Relaxed surfaces of CrGaO3 (R32)

Miller indices refer to the conventional cell with roughly a = 5.0 Å, c = 13.5 Å. A slab's termination, or an adsorbate's site, needn't be the most stable one. Unless it was free, the lattice is the bulk crystal's, which may come from another functional.

A (01-12) slab (8 Cr, 8 Ga and 24 O atoms), relaxed in r2SCAN:
40
Lattice="4.9902 0 0 0 5.3304 0 0 0 27.4129" pbc="T T F"
O 4.242 0.966 7.212
O 3.316 3.617 7.181
Cr 2.625 1.856 7.591
Ga 4.876 4.524 7.63
O 1.532 0.29 8.166
O 0.989 2.998 8.157
Cr 2.491 4.095 8.936
Ga 0.044 1.503 8.951
O 3.255 2.257 9.373
O 4.214 4.924 9.424
O 0.757 1.372 10.749
O 1.718 4.026 10.775
Ga 2.475 2.164 11.154
Cr 4.982 4.862 11.182
O 3.448 0.665 11.897
O 3.997 3.321 11.889
Cr 4.975 1.787 12.609
Ga 2.482 4.492 12.63
O 1.72 2.619 12.998
O 0.758 5.285 13.01
O 4.215 1.705 14.414
O 3.253 4.369 14.403
Cr 2.48 2.536 14.804
Ga 4.977 5.162 14.783
O 1.502 1.003 15.524
O 0.953 3.658 15.516
Cr 2.487 4.792 16.231
Ga 4.97 2.16 16.259
O 4.213 0.298 16.637
O 3.252 2.951 16.664
O 0.759 2.066 18.04
O 1.719 4.73 17.989
Cr 4.987 0.229 18.477
Ga 2.539 2.82 18.462
O 4.027 4.034 19.247
O 3.484 1.326 19.256
Cr 0.13 2.468 19.822
Ga 2.381 5.13 19.783
O 0.821 0.707 20.231
O 1.747 3.358 20.201

A (11-23) slab (20 Cr, 20 Ga and 60 O atoms), relaxed in r2SCAN with the first 40 atoms held:
100
Lattice="8.6402 0 0 -2.8818 10.2662 0 0 0 24.9491" pbc="T T F"
Cr 4.32 2.468 10.389
O 2.998 4.01 10.405
O 5.642 4.009 10.405
Cr 2.879 7.601 10.389
O 1.557 9.143 10.405
O 4.202 9.143 10.405
O 0 4.109 10.583
O -1.441 9.242 10.583
Cr 1.441 0.889 11.268
Cr 0 6.022 11.268
Ga 7.201 0.469 11.501
Ga 5.76 5.602 11.501
O 7.201 2.416 12.155
O 5.76 7.549 12.155
O 1.567 2.522 12.347
O 4.194 2.523 12.346
Ga 2.881 4.1 12.336
O 0.126 7.655 12.347
O 2.753 7.656 12.346
Ga 1.44 9.234 12.336
O 0.119 0.089 12.586
O 2.763 0.089 12.586
Cr 0 3.681 12.57
O -1.322 5.222 12.586
O 1.322 5.222 12.586
Cr -1.441 8.814 12.57
O 5.761 0.188 12.764
O 4.32 5.321 12.764
Cr 5.761 2.102 13.448
Cr 4.32 7.235 13.448
Ga 2.88 1.682 13.682
Ga 1.44 6.815 13.682
O 2.881 3.629 14.335
O 1.44 8.762 14.335
Ga 0.001 0.18 14.517
O -0.126 3.736 14.527
O 5.887 3.735 14.527
Ga -1.44 5.313 14.517
O -1.567 8.869 14.527
O 4.446 8.868 14.527
O 7.144 0.084 7.744
Ga 5.922 3.45 7.707
O 5.703 5.217 7.744
Ga 4.481 8.583 7.707
O 1.528 0.127 7.986
O 0.087 5.26 7.986
O 4.119 0.123 8.055
O 1.393 2.65 8.101
O 2.679 5.256 8.055
O -0.048 7.783 8.101
Cr 0.047 1.248 8.25
Ga 2.874 1.534 8.18
Cr -1.393 6.381 8.25
Ga 1.433 6.667 8.18
O 7.382 2.721 8.302
O 4.279 2.921 8.321
O 5.941 7.854 8.302
O 2.838 8.054 8.321
Ga 1.327 4.218 9.093
Cr 4.195 4.874 9.108
Ga -0.114 9.351 9.093
Cr 2.754 10.007 9.108
O 2.886 1.256 10.089
O 1.445 6.389 10.089
O -0.117 1.32 10.163
O 5.873 1.31 10.197
Ga 7.223 2.882 10.229
O 4.432 6.443 10.197
O -1.558 6.453 10.163
Ga 5.782 8.015 10.229
O 4.44 1.29 14.725
Cr 4.308 4.884 14.701
O 2.999 6.423 14.725
Cr 2.867 10.017 14.701
O 7.089 1.276 14.75
O 5.648 6.409 14.75
O 1.419 1.404 14.947
O -0.022 6.537 14.947
Cr 1.482 3.36 15.782
Cr 0.041 8.493 15.782
Ga 7.298 2.815 15.88
Ga 5.857 7.948 15.88
Ga 4.249 1.332 16.622
O 7.167 4.788 16.642
O 4.18 4.999 16.647
Ga 2.808 6.465 16.622
O 5.726 9.922 16.642
O 2.739 10.132 16.647
Cr 1.451 1.027 16.832
O 1.525 5.016 16.776
Cr 0.01 6.16 16.832
O 0.084 10.149 16.776
O 0.141 2.481 16.937
O -1.3 7.614 16.937
O 2.76 2.402 17.003
O 1.319 7.535 17.003
O 5.727 2.53 17.133
O 4.286 7.663 17.133
Cr 5.583 4.317 17.426
Cr 4.142 9.45 17.426

A (0001) slab (12 Cr, 12 Ga and 36 O atoms), relaxed in r2SCAN with the first 20 atoms held:
60
Lattice="4.9902 0 0 0 8.6402 0 0 0 27.2573" pbc="T T F"
Ga 2.495 1.437 11.626
Ga 0 5.757 11.626
O 0.763 1.554 12.485
O 3.462 2.877 12.485
O 0.763 4.199 12.485
O 3.258 5.874 12.485
O 0.967 7.197 12.485
O 3.258 8.519 12.485
Ga 2.495 4.316 13.344
Ga 0 8.636 13.344
Cr 0 2.877 13.825
Cr 2.495 7.197 13.825
O 4.232 1.309 14.729
O 1.737 3.003 14.728
O 4.013 4.316 14.728
O 1.737 5.629 14.729
O 4.232 7.323 14.728
O 1.518 8.636 14.728
Cr 2.495 1.436 15.631
Cr 0 5.756 15.631
O 3.433 0.06 7.991
O 0.832 1.312 7.992
O 3.216 2.938 7.992
Ga 4.989 2.877 7.951
O 0.938 4.381 7.991
O 3.327 5.632 7.992
Ga 2.493 7.197 7.951
O 0.721 7.259 7.992
Ga 2.494 1.437 8.884
Ga 4.989 5.757 8.884
Cr 2.494 4.317 9.212
Cr 4.99 8.637 9.212
O 1.732 0.096 10.229
O 4.041 1.446 10.229
O 1.716 2.768 10.231
O 4.227 4.416 10.229
O 1.545 5.766 10.229
O 4.211 7.088 10.231
Cr 0 2.876 11.163
Cr 2.495 7.196 11.163
Ga 2.496 4.316 16.107
Ga 0 8.636 16.107
O 3.253 0.085 16.972
O 0.944 1.453 16.975
O 3.288 2.768 16.973
O 0.758 4.405 16.972
O 3.439 5.774 16.975
O 0.793 7.088 16.973
Ga 0.002 2.875 17.986
Ga 2.497 7.195 17.986
Cr 2.497 1.435 18.231
Cr 0.002 5.755 18.231
O 4.162 1.524 19.211
O 1.589 2.843 19.201
O 4.238 4.268 19.212
O 1.667 5.844 19.211
O 4.085 7.163 19.201
O 1.743 8.588 19.212
Cr 2.501 4.317 19.669
Cr 0.006 8.637 19.669

A (11-20) slab (12 Cr, 12 Ga and 36 O atoms), relaxed in r2SCAN with the first 26 atoms held:
60
Lattice="5.3304 0 0 0.6634 7.2713 0 0 0 28.7001" pbc="T T F"
O 4.616 1.113 11.376
O 1.378 6.158 11.376
O 2.997 3.636 11.58
O 0.332 3.636 12.13
O 1.955 1.105 12.35
O 4.038 6.166 12.35
Ga 3.83 0.747 13.108
Cr 1.87 2.912 13.108
Cr 4.124 4.359 13.108
Ga 2.164 6.524 13.108
O 3.711 2.523 13.871
O 2.283 4.749 13.871
O 0 0 14.075
O 2.665 0 14.625
O 1.042 2.531 14.845
O 4.952 4.741 14.845
Cr 1.127 0.724 15.603
Ga 4.498 2.888 15.603
Ga 1.496 4.383 15.603
Cr 4.866 6.548 15.603
O 4.616 1.113 16.366
O 1.378 6.158 16.366
O 2.997 3.636 16.57
O 0.332 3.636 17.12
O 1.955 1.105 17.34
O 4.038 6.166 17.34
O 0.332 3.636 7.24
O 1.978 1.09 7.435
O 4.016 6.181 7.435
Cr 1.731 2.873 8.104
Cr 4.262 4.398 8.104
Ga 3.732 0.696 8.193
Ga 2.262 6.575 8.193
O 3.733 2.516 8.816
O 2.261 4.756 8.817
O 0 0 9.053
O 2.665 0 9.75
O 1.072 2.542 9.877
O 4.922 4.729 9.877
Cr 1.115 0.735 10.635
Ga 4.476 2.885 10.581
Ga 1.518 4.387 10.581
Cr 4.879 6.537 10.635
Ga 3.797 0.759 18.081
Cr 1.847 2.92 18.119
Cr 4.147 4.351 18.119
Ga 2.196 6.513 18.081
O 3.694 2.521 18.818
O 2.3 4.75 18.818
O 0 0 19.049
O 2.665 0 19.612
O 1.014 2.554 19.901
O 4.98 4.718 19.899
Cr 1.042 0.703 20.539
Cr 4.951 6.567 20.539
Ga 4.307 2.838 20.607
Ga 1.688 4.433 20.607
O 4.667 1.12 21.291
O 1.326 6.151 21.291
O 2.998 3.636 21.565

A (10-14) slab (16 Cr, 16 Ga and 48 O atoms), relaxed in r2SCAN:
80
Lattice="7.3015 0 0 0 9.9805 0 0 0 24.8966" pbc="T T F"
O 3.281 8.944 7.175
O 7.081 1.205 7.292
O 1.159 3.604 7.805
O 4.264 1.807 7.908
O 4.582 6.672 7.937
O 0.604 8.145 7.917
Cr 2.559 7.615 8.141
Ga 6.019 2.332 8.232
Cr 2.456 2.475 8.297
Ga 6.16 7.549 8.4
Ga 3.961 0.03 8.458
Cr 0.276 0.038 8.636
O 5.848 4.171 8.8
Cr 0.487 4.932 8.794
Ga 4.116 5.132 8.854
O 5.701 9.282 8.942
O 2.097 0.736 8.98
O 2.221 5.757 8.956
O 3.224 3.514 9.75
O 6.789 1.524 9.842
O 6.828 6.465 9.823
O 3.127 8.392 9.813
O 4.177 0.743 10.595
O 0.6 4.202 10.591
O 0.527 9.19 10.612
O 4.254 5.719 10.685
Ga 2.316 9.937 10.81
Cr 5.962 9.969 10.83
Cr 6.05 4.95 10.868
Ga 2.352 4.974 10.94
Ga 0.126 2.435 11.379
Cr 3.761 2.457 11.368
Ga 0.14 7.49 11.361
Cr 3.729 7.476 11.415
O 1.89 1.716 11.603
O 5.559 3.221 11.626
O 5.522 8.22 11.647
O 1.882 6.687 11.658
O 6.602 5.923 12.43
O 2.895 8.987 12.439
O 6.547 0.933 12.468
O 2.952 3.997 12.459
O 3.966 1.696 13.239
O 0.326 3.23 13.25
O 3.957 6.707 13.294
O 0.288 8.212 13.271
Cr 2.118 2.486 13.483
Ga 5.707 2.5 13.537
Cr 2.087 7.447 13.53
Ga 5.721 7.425 13.519
Cr 7.099 9.94 14.03
Ga 3.495 9.964 13.958
Ga 3.531 4.947 14.088
Cr 7.187 4.978 14.068
O 1.594 0.728 14.213
O 5.32 4.2 14.286
O 1.671 5.733 14.302
O 5.247 9.192 14.307
O 6.321 1.474 15.074
O 2.72 3.402 15.084
O 6.36 6.514 15.055
O 2.624 8.504 15.148
O 3.627 0.766 15.942
O 3.751 5.726 15.918
Ga 1.732 0.141 16.044
O 0.147 4.292 15.956
O 0 9.161 16.097
Cr 5.361 9.922 16.104
Cr 5.571 5.028 16.262
Ga 1.886 5.02 16.441
Ga 6.989 2.559 16.498
Cr 3.392 7.465 16.601
Ga 7.13 7.322 16.666
Cr 3.288 2.625 16.757
O 1.265 1.682 16.96
O 5.243 3.154 16.98
O 1.583 6.797 16.99
O 4.689 8.593 17.093
O 6.068 6.195 17.605
O 2.566 3.953 17.723

A (12-32) slab (16 Cr, 16 Ga and 48 O atoms), relaxed in r2SCAN with the first 30 atoms held:
80
Lattice="7.3017 0 0 -2.9262 8.3458 0 0 0 27.326" pbc="T T F"
O 0.723 7.308 11.426
Ga 1.09 2.83 11.612
Cr 4.714 2.797 11.602
O 1.277 0.792 11.769
O -1.884 6.307 11.901
O -0.797 2.332 12.251
O 3.331 7.859 12.387
Ga -0.127 5.813 12.546
Cr 3.551 5.846 12.557
O 3.891 1.331 12.743
O 4.132 4.029 13.013
Cr -2.105 7.864 13.189
Ga 1.573 7.897 13.199
O 1.759 5.859 13.356
O 1.525 3.029 13.488
O -0.314 7.399 13.838
O -0.562 4.58 13.974
Ga 3.281 2.534 14.133
Cr -0.342 2.568 14.144
O 4.373 6.398 14.33
O 0.239 0.75 14.6
Cr 1.304 4.585 14.776
Ga 4.982 4.618 14.786
O 5.168 2.58 14.943
O 2.008 8.095 15.075
O 3.094 4.12 15.425
O 2.846 1.301 15.561
Cr 0.14 7.634 15.731
Ga 3.764 7.601 15.72
O 0.48 3.119 15.917
O -1.805 7.789 7.209
O 6.302 0.913 7.591
O 3.808 2.61 7.821
Cr 3.627 7.319 7.846
Ga -0.262 7.346 8.101
O 4.044 5.533 8.318
O 1.63 7.393 8.326
Cr 0.744 0.927 8.456
Ga 4.68 1.197 8.455
O 1.473 4.489 8.769
Ga 3.246 3.885 8.976
O 2.533 0.556 9.134
O -0.601 5.977 9.267
Cr -0.277 4.045 9.471
O 4.338 7.883 9.556
O 0.21 2.215 9.826
Ga 4.866 5.941 10.036
Cr 1.343 6.019 9.998
O 5.201 3.998 10.155
O 4.947 1.199 10.331
O 3.064 5.67 10.736
O 2.852 2.794 10.764
Ga 6.69 0.748 11.005
Cr 3.07 0.8 10.979
O 0.495 4.603 11.152
O 0.719 5.819 16.127
Cr 4.726 1.311 16.324
Ga 1.093 1.331 16.371
O 5.416 4.84 16.635
O -1.66 7.669 16.557
O 6.516 0.907 17.004
O 3.283 6.398 17.211
Ga -0.2 4.332 17.346
Cr 3.617 4.408 17.324
O 0.997 8.195 17.536
O 4.16 2.557 17.675
Ga 1.471 6.359 17.836
O 1.807 4.369 18.106
Cr -2.094 6.407 18.118
O 1.586 1.47 18.306
O -0.234 5.92 18.543
O -0.445 3.111 18.847
Cr 6.96 0.936 18.88
Ga 3.465 1.114 18.868
O 4.458 4.819 19.061
O 4.556 7.655 19.334
Cr 1.504 3.048 19.362
Ga 5.001 3.104 19.407
O 5.222 1.196 19.688
O 3.08 2.536 20.123

A (13-44) slab (20 Cr, 20 Ga and 60 O atoms), relaxed in r2SCAN with the first 40 atoms held:
100
Lattice="7.3015 0 0 -0.9686 11.7309 0 0 0 26.5073" pbc="T T F"
Cr 2.586 6.543 11.107
Ga 6.209 6.574 11.092
O 6.023 4.533 11.214
O -0.484 8.4 11.303
O 6.258 1.712 11.464
O 4.202 9.458 11.656
O 3.651 2.768 11.801
O 4.452 6.646 11.902
Ga 0.608 4.598 12.021
Cr 4.232 4.63 12.006
Ga 2.316 10.038 12.221
Cr 5.994 10.006 12.236
O 2.131 7.997 12.343
O 3.893 0.132 12.432
O 2.365 5.176 12.593
O 1.278 1.19 12.785
O -0.242 6.232 12.93
O 0.559 10.11 13.031
Cr 0.339 8.093 13.135
Ga 4.017 8.062 13.15
Cr 3.07 1.739 13.365
Ga 6.694 1.77 13.35
O 5.539 11.46 13.472
O 0 3.596 13.561
O 5.774 8.639 13.722
O 4.687 4.654 13.914
O 3.166 9.695 14.059
O 4.936 1.842 14.16
Ga 0.124 11.525 14.279
Cr 3.747 11.557 14.264
Ga 2.801 5.234 14.48
Cr 6.479 5.202 14.494
O 2.615 3.192 14.601
O 3.409 7.059 14.69
O 2.849 0.372 14.851
O 0.794 8.117 15.043
O 0.242 1.428 15.188
O 1.043 5.305 15.289
Cr 0.823 3.289 15.394
Ga 4.501 3.258 15.408
O 4.202 7.277 7.204
O 2.081 5.989 7.815
Ga 2.299 7.919 7.845
Cr 5.796 7.861 7.882
O 2.814 9.693 7.946
O 0.238 10.786 8.333
O 0.444 7.992 8.393
O -0.264 4.206 8.45
Cr 0.352 5.831 8.649
Ga 3.843 6.005 8.636
O 5.49 9.347 8.938
Cr 1.999 11.243 8.863
Ga 5.847 11.449 8.97
O -0.036 1.474 9.078
O 5.704 6.462 9.153
O 4.626 2.543 9.419
O 3.97 11.45 9.517
O 3.145 7.614 9.621
Ga 0.109 9.384 9.731
Cr 3.712 9.477 9.726
Cr 6.468 3.089 9.829
O 2.584 1.061 10.006
Ga 2.898 3.045 10.045
O 3.377 4.933 10.12
O 1.869 9.991 10.334
O 0.777 6.066 10.51
O 1.092 3.213 10.709
O -0.728 11.03 10.727
Ga 4.551 1.138 10.825
Cr 0.791 1.215 10.85
Ga 6.256 8.567 15.636
Cr 2.549 8.617 15.664
O 5.972 6.598 15.761
O -0.498 10.522 15.821
O 6.247 3.786 15.979
O 4.224 11.609 16.131
O 3.689 4.872 16.356
Cr 4.151 6.766 16.451
O 4.448 8.742 16.482
Ga 3.297 0.326 16.746
Cr 6.981 0.359 16.772
Ga 0.626 6.66 16.873
O 2.148 10.049 16.937
O 3.913 2.241 16.98
O 2.404 7.245 17.08
O 1.353 3.32 17.264
O -0.219 8.333 17.405
O 1.544 0.404 17.542
Cr 0.247 10.107 17.559
Ga 4.087 10.287 17.597
Ga 6.503 4.083 17.83
Cr 3.142 3.784 17.88
O 0.084 5.561 18.228
O 5.805 10.709 18.173
O 6.631 1.911 18.256
O 4.201 0.062 18.502
Ga 1.212 1.93 18.509
Cr 4.645 1.905 18.74
O 4.896 3.857 18.735
O 2.773 2.469 19.317

A (10-11) slab (12 Cr, 12 Ga and 36 O atoms), relaxed in r2SCAN with the first 24 atoms held:
60
Lattice="5.3304 0 0 0.6634 8.819 0 0 0 26.1713" pbc="T T F"
O 4.038 4.101 10.802
O 1.705 8.511 10.802
O 2.283 2.072 11.254
O 5.28 6.481 11.254
Ga 2.164 3.967 11.63
Ga 5.161 8.377 11.63
O 4.952 1.514 12.053
O 2.619 5.923 12.053
Ga 1.496 0.79 12.476
Ga 4.493 5.2 12.476
O 0.663 4.036 12.85
O 3.66 8.446 12.85
O 3.329 3.725 13.304
O 0.995 8.134 13.304
Cr 4.866 2.575 13.701
Cr 2.533 6.984 13.701
O 1.378 1.822 14.109
O 4.374 6.232 14.109
Cr 1.791 3.768 14.519
Cr 4.788 8.178 14.519
O 4.038 1.278 14.917
O 1.705 5.687 14.917
O 5.28 3.657 15.369
O 2.946 8.067 15.369
O 4.744 0.795 7.022
O 2.411 5.206 7.022
Ga 4.641 2.415 7.763
Ga 2.307 6.824 7.763
O 5.238 4.143 7.88
O 2.904 8.553 7.88
Ga 1.778 4.03 8.252
Ga 4.775 8.439 8.252
O 2.915 2.543 8.642
O 0.581 6.953 8.642
O 0.32 2.006 9.343
O 3.316 6.416 9.343
Cr 1.884 0.969 9.547
Cr 4.88 5.379 9.547
O 3.72 0.277 10.016
O 1.387 4.686 10.016
Cr 4.117 2.183 10.456
Cr 1.783 6.592 10.456
Ga 2.19 1.137 15.711
Ga 5.187 5.547 15.711
O 2.627 3.083 16.154
O 5.624 7.492 16.154
Ga 4.524 2.431 16.681
Ga 2.19 6.84 16.681
O 0.641 1.207 16.942
O 3.638 5.616 16.942
O 3.358 0.861 17.436
O 1.025 5.271 17.436
Cr 2.51 4.018 17.813
Cr 5.507 8.427 17.812
O 4.319 3.523 18.199
O 1.985 7.932 18.199
Cr 1.788 1.059 18.474
Cr 4.785 5.469 18.474
O 1.827 2.757 18.955
O 4.823 7.168 18.955
